Relaxed structures: I41/amd YSi2(001) on Pnma Ni2Ge(001)

4 cells of YSi2(001) on 3 of Ni2Ge(001), with [010] along [010]; the film is strained by −4.1% and −4.2% in the plane and +5.4% along its normal. The learned potential PET-MAD placed the film on the substrate, for up to three pairs of terminations. DFT then relaxed up to 6 Å on each side of the interface, with the rest of the substrate held and the rest of the film rigid, and the same atoms of each slab alone.

The interface (24 Ge, 48 Ni, 32 Si and 16 Y atoms), relaxed in r2SCAN+rVV10:
120
Lattice="3.7867 0 0 0 15.1663 0 0 0 43.2" pbc="T T F"
Ge 2.839 0.935 7.463
Ge 2.839 5.99 7.463
Ge 2.839 11.046 7.463
Ni 2.838 3.397 7.91
Ni 2.838 8.453 7.91
Ni 2.838 13.508 7.91
Ni 0.946 1.75 8.645
Ni 0.946 6.806 8.645
Ni 0.946 11.861 8.645
Ge 0.946 4.139 8.967
Ge 0.946 9.194 8.967
Ge 0.946 14.25 8.967
Ni 2.84 0.259 9.819
Ni 2.84 5.314 9.819
Ni 2.84 10.37 9.819
Ni 2.84 2.771 10.336
Ni 2.84 7.827 10.336
Ni 2.84 12.882 10.336
Ge 0.947 1.485 11.003
Ge 0.947 6.54 11.003
Ge 0.947 11.596 11.003
Ni 0.946 4.196 11.367
Ni 0.946 9.251 11.367
Ni 0.946 14.307 11.367
Ni 2.84 0.862 12.273
Ni 2.84 5.917 12.273
Ni 2.84 10.973 12.273
Ge 2.84 3.592 12.636
Ge 2.84 8.647 12.636
Ge 2.84 13.703 12.636
Ni 0.947 2.302 13.319
Ni 0.947 7.358 13.319
Ni 0.947 12.413 13.319
Ni 0.947 4.83 13.915
Ni 0.947 9.885 13.915
Ni 0.947 14.941 13.915
Ge 2.84 1.064 14.597
Ge 2.84 6.119 14.597
Ge 2.84 11.175 14.597
Ni 2.84 3.397 14.978
Ni 2.84 8.453 14.978
Ni 2.84 13.508 14.978
Ni 0.947 11.806 15.808
Ni 0.947 1.669 15.862
Ni 0.947 6.676 15.853
Ge 0.947 4.018 16.24
Ge 0.947 14.12 16.213
Ge 0.947 9 16.263
Ni 2.841 10.322 16.834
Ni 2.841 0.251 16.92
Ni 2.841 5.286 16.953
Ni 2.841 12.842 17.434
Ni 2.842 2.777 17.48
Ni 2.842 7.823 17.484
Ge 0.948 11.449 18.099
Ge 0.949 1.581 18.243
Ge 0.949 6.542 18.223
Ni 0.948 14.405 18.512
Ni 0.949 4.116 18.609
Ni 0.949 9.114 18.65
Ni 2.842 10.973 19.332
Ni 2.842 0.924 19.433
Ni 2.842 6.122 19.444
Ge 2.842 13.697 19.683
Ge 2.843 3.792 20.086
Ge 2.842 8.719 20.141
Ni 0.948 12.416 20.335
Ni 0.95 2.376 20.661
Ni 0.949 7.461 20.727
Ni 0.949 5.092 20.889
Ni 0.949 10.081 20.978
Ni 0.952 14.868 21.078
Si 2.844 1.454 21.619
Si 2.843 11.241 21.578
Si 2.843 6.279 21.768
Si 2.845 14.22 22.248
Y 0.952 8.56 23.398
Y 0.951 12.318 23.507
Y 0.951 4.614 23.552
Y 0.951 0.976 23.742
Si 2.845 6.619 24.314
Si 2.845 10.389 24.63
Si 2.844 14.209 24.691
Si 2.845 2.863 24.782
Si 2.845 8.435 25.91
Si 2.844 4.861 25.957
Si 2.844 12.29 25.974
Si 2.844 0.936 26.068
Y 0.951 6.647 27.224
Y 0.951 10.408 27.185
Y 0.951 14.203 27.232
Y 0.951 2.868 27.254
Si 2.845 0.952 28.437
Si 2.845 4.744 28.437
Si 2.845 8.535 28.437
Si 2.845 12.327 28.437
Si 0.952 0.952 29.804
Si 0.952 4.744 29.804
Si 0.952 8.536 29.804
Si 0.952 12.327 29.804
Y 2.846 2.848 30.975
Y 2.846 6.639 30.975
Y 2.846 10.431 30.975
Y 2.846 14.223 30.975
Si 0.955 0.951 32.185
Si 0.955 4.742 32.185
Si 0.955 8.534 32.185
Si 0.955 12.326 32.185
Si 0.953 2.846 33.521
Si 0.953 6.638 33.521
Si 0.953 10.43 33.521
Si 0.953 14.221 33.521
Y 2.848 0.949 34.685
Y 2.848 4.741 34.685
Y 2.848 8.532 34.685
Y 2.848 12.324 34.685
Si 0.953 2.843 35.843
Si 0.953 6.635 35.843
Si 0.953 10.426 35.843
Si 0.953 14.218 35.843

The strained slab of I41/amd YSi2(001) alone (32 Si and 16 Y atoms), relaxed in r2SCAN+rVV10:
48
Lattice="3.7867 0 0 0 15.1663 0 0 0 26.88" pbc="T T F"
Si 2.846 2.885 6.607
Si 2.846 6.677 6.607
Si 2.846 10.469 6.606
Si 2.846 14.261 6.607
Y 0.953 0.99 7.774
Y 0.953 4.781 7.773
Y 0.953 8.573 7.772
Y 0.953 12.365 7.772
Si 2.846 2.886 8.932
Si 2.846 6.678 8.932
Si 2.846 10.469 8.931
Si 2.846 14.26 8.932
Si 2.846 0.99 10.289
Si 2.846 4.782 10.289
Si 2.846 8.573 10.289
Si 2.846 12.365 10.289
Y 0.953 2.886 11.511
Y 0.953 6.678 11.511
Y 0.953 10.469 11.511
Y 0.953 14.261 11.511
Si 2.847 0.99 12.757
Si 2.847 4.782 12.757
Si 2.847 8.574 12.757
Si 2.847 12.365 12.757
Si 0.954 0.991 14.123
Si 0.954 4.782 14.123
Si 0.954 8.574 14.123
Si 0.954 12.366 14.123
Y 2.849 2.886 15.294
Y 2.849 6.678 15.294
Y 2.849 10.47 15.294
Y 2.849 14.261 15.294
Si 0.957 0.989 16.504
Si 0.957 4.781 16.504
Si 0.957 8.572 16.504
Si 0.957 12.364 16.504
Si 0.955 2.885 17.84
Si 0.955 6.677 17.84
Si 0.955 10.468 17.84
Si 0.955 14.26 17.84
Y 2.85 0.988 19.004
Y 2.85 4.779 19.004
Y 2.85 8.571 19.004
Y 2.85 12.362 19.004
Si 0.955 2.881 20.162
Si 0.955 6.673 20.162
Si 0.955 10.464 20.162
Si 0.955 14.256 20.162

The interface (24 Ge, 48 Ni, 32 Si and 16 Y atoms), relaxed in r2SCAN+rVV10:
120
Lattice="3.7867 0 0 0 15.1663 0 0 0 43.2" pbc="T T F"
Ni 0.951 1.645 7.522
Ni 0.951 6.701 7.522
Ni 0.951 11.756 7.522
Ge 0.949 4.092 7.623
Ge 0.949 9.147 7.623
Ge 0.949 14.202 7.623
Ni 2.841 0.263 8.504
Ni 2.841 5.319 8.504
Ni 2.841 10.374 8.504
Ni 2.841 2.823 8.809
Ni 2.841 7.878 8.809
Ni 2.841 12.934 8.809
Ge 0.947 1.541 9.745
Ge 0.947 6.596 9.745
Ge 0.947 11.652 9.745
Ni 0.947 4.196 10.035
Ni 0.947 9.252 10.035
Ni 0.947 14.307 10.035
Ni 2.842 0.865 10.943
Ni 2.842 5.921 10.943
Ni 2.842 10.976 10.943
Ge 2.842 3.58 11.262
Ge 2.842 8.635 11.262
Ge 2.842 13.691 11.262
Ni 0.948 2.318 12.033
Ni 0.948 7.373 12.033
Ni 0.948 12.429 12.033
Ni 0.947 4.83 12.576
Ni 0.947 9.885 12.576
Ni 0.947 14.941 12.576
Ge 2.84 1.064 13.259
Ge 2.84 6.119 13.259
Ge 2.84 11.175 13.259
Ni 2.84 3.397 13.64
Ni 2.84 8.453 13.64
Ni 2.84 13.508 13.64
Ni 0.947 1.658 14.5
Ni 0.947 6.714 14.5
Ni 0.947 11.769 14.5
Ge 0.947 3.992 14.881
Ge 0.947 9.047 14.881
Ge 0.947 14.102 14.881
Ni 2.84 0.205 15.535
Ni 2.84 5.305 15.562
Ni 2.84 10.355 15.601
Ni 2.84 12.851 16.126
Ni 2.84 2.716 16.197
Ni 2.84 7.877 16.176
Ge 0.947 1.294 16.801
Ge 0.947 6.62 16.836
Ge 0.947 11.618 16.869
Ni 0.947 4.301 17.132
Ni 0.947 9.317 17.269
Ni 0.947 14.111 17.279
Ni 2.84 6.051 18.037
Ni 2.84 0.73 18.073
Ni 2.84 11.063 18.213
Ge 2.84 3.711 18.403
Ge 2.84 8.727 18.527
Ge 2.84 13.639 18.72
Ni 0.947 2.349 18.884
Ni 0.947 7.343 19.204
Ni 0.947 12.271 19.328
Ni 0.947 4.811 19.582
Ni 0.947 14.998 19.667
Ni 0.947 9.768 19.916
Ge 2.84 1.586 20.267
Ge 2.84 6.086 20.344
Ge 2.84 11.125 20.709
Ni 2.841 3.807 20.92
Ni 2.841 8.304 20.853
Ni 2.841 14.702 21.255
Si 0.947 13.216 21.356
Si 0.947 8.101 21.942
Si 0.947 3.951 22.014
Si 0.947 0.309 22.152
Y 2.841 5.969 23.299
Y 2.841 2.074 23.45
Y 2.841 9.803 23.471
Y 2.841 13.396 23.686
Si 0.948 4.044 24.424
Si 0.948 7.841 24.363
Si 0.948 0.196 24.647
Si 0.948 11.548 24.714
Si 0.948 5.946 25.786
Si 0.947 2.158 25.878
Si 0.948 9.598 25.941
Si 0.947 13.471 26.011
Y 2.841 4.021 27.064
Y 2.841 7.749 27.135
Y 2.841 0.227 27.155
Y 2.841 11.547 27.192
Si 0.948 2.092 28.385
Si 0.948 5.884 28.385
Si 0.948 9.675 28.385
Si 0.948 13.467 28.385
Si 2.842 2.092 29.752
Si 2.842 5.884 29.752
Si 2.842 9.676 29.752
Si 2.842 13.467 29.752
Y 0.949 0.197 30.923
Y 0.949 3.988 30.923
Y 0.949 7.78 30.923
Y 0.949 11.571 30.923
Si 2.844 2.091 32.133
Si 2.844 5.883 32.133
Si 2.844 9.674 32.133
Si 2.844 13.466 32.133
Si 2.842 0.195 33.469
Si 2.842 3.987 33.469
Si 2.842 7.778 33.469
Si 2.842 11.57 33.469
Y 0.95 2.089 34.633
Y 0.95 5.881 34.633
Y 0.95 9.673 34.633
Y 0.95 13.464 34.633
Si 2.842 0.192 35.79
Si 2.842 3.983 35.79
Si 2.842 7.775 35.79
Si 2.842 11.566 35.79

The interface (24 Ge, 48 Ni, 32 Si and 16 Y atoms), relaxed in r2SCAN+rVV10:
120
Lattice="3.7867 0 0 0 15.1663 0 0 0 43.2" pbc="T T F"
Ni 2.838 0.05 7.455
Ni 2.838 5.106 7.455
Ni 2.838 10.161 7.455
Ni 2.838 2.7 7.879
Ni 2.838 7.755 7.879
Ni 2.838 12.811 7.879
Ge 0.946 1.385 8.047
Ge 0.946 6.44 8.047
Ge 0.946 11.496 8.047
Ni 0.946 4.139 8.715
Ni 0.946 9.194 8.715
Ni 0.946 14.249 8.715
Ni 2.845 0.848 9.675
Ni 2.845 5.903 9.675
Ni 2.845 10.959 9.675
Ge 2.84 3.575 10.011
Ge 2.84 8.63 10.011
Ge 2.84 13.685 10.011
Ni 0.949 2.26 10.7
Ni 0.949 7.315 10.7
Ni 0.949 12.371 10.7
Ni 0.947 4.797 11.254
Ni 0.947 9.852 11.254
Ni 0.947 14.908 11.254
Ge 2.84 1.056 11.972
Ge 2.84 6.111 11.972
Ge 2.84 11.167 11.972
Ni 2.84 3.397 12.349
Ni 2.84 8.453 12.349
Ni 2.84 13.508 12.349
Ni 0.947 1.658 13.209
Ni 0.947 6.714 13.209
Ni 0.947 11.769 13.209
Ge 0.947 3.992 13.59
Ge 0.947 9.047 13.59
Ge 0.947 14.102 13.59
Ni 2.84 0.226 14.272
Ni 2.84 5.281 14.272
Ni 2.84 10.337 14.272
Ni 2.84 2.753 14.868
Ni 2.84 7.809 14.868
Ni 2.84 12.864 14.868
Ge 0.947 6.455 15.526
Ge 0.947 1.475 15.566
Ge 0.947 11.617 15.57
Ni 0.947 9.288 15.903
Ni 0.947 4.099 15.967
Ni 0.947 14.282 15.955
Ni 2.84 5.847 16.737
Ni 2.84 0.861 16.769
Ni 2.84 11.03 16.805
Ge 2.84 8.672 17.124
Ge 2.84 13.682 17.224
Ge 2.84 3.543 17.289
Ni 0.947 7.358 17.771
Ni 0.947 2.267 17.959
Ni 0.947 12.371 17.967
Ni 0.947 4.862 18.424
Ni 0.947 9.857 18.407
Ni 0.947 14.895 18.495
Ge 2.84 6.234 19.013
Ge 2.84 1.062 19.096
Ge 2.84 11.072 19.184
Ni 2.84 8.542 19.535
Ni 2.841 13.323 19.589
Ni 2.841 3.424 19.801
Ni 0.947 6.974 20.406
Ni 0.947 1.361 20.573
Ge 0.948 4.626 20.729
Ge 0.948 14.192 20.717
Ge 0.947 9.39 20.754
Ni 0.948 11.827 20.753
Si 2.84 1.836 21.625
Si 2.841 7.651 21.69
Si 2.841 12.177 22.008
Si 2.841 4.146 22.217
Y 0.947 6.071 23.393
Y 0.948 10.111 23.469
Y 0.947 13.84 23.602
Y 0.947 2.354 23.741
Si 2.841 8.112 24.172
Si 2.841 11.909 24.557
Si 2.841 0.5 24.735
Si 2.841 4.317 24.724
Si 2.841 6.356 25.819
Si 2.841 9.918 25.863
Si 2.84 13.738 26.008
Si 2.84 2.425 26.053
Y 0.947 4.358 27.209
Y 0.947 8.11 27.191
Y 0.947 11.856 27.163
Y 0.947 0.509 27.253
Si 2.841 2.42 28.436
Si 2.841 6.211 28.436
Si 2.841 10.003 28.436
Si 2.841 13.794 28.436
Si 0.948 2.42 29.803
Si 0.948 6.212 29.803
Si 0.948 10.003 29.803
Si 0.948 13.795 29.803
Y 2.842 0.524 30.973
Y 2.842 4.316 30.973
Y 2.842 8.107 30.973
Y 2.842 11.899 30.973
Si 0.951 2.419 32.184
Si 0.951 6.21 32.184
Si 0.951 10.002 32.184
Si 0.951 13.793 32.184
Si 0.949 0.522 33.52
Si 0.949 4.314 33.52
Si 0.949 8.106 33.52
Si 0.949 11.897 33.52
Y 2.843 2.417 34.684
Y 2.843 6.208 34.684
Y 2.843 10 34.684
Y 2.843 13.792 34.684
Si 0.948 0.519 35.841
Si 0.948 4.311 35.841
Si 0.948 8.102 35.841
Si 0.948 11.894 35.841
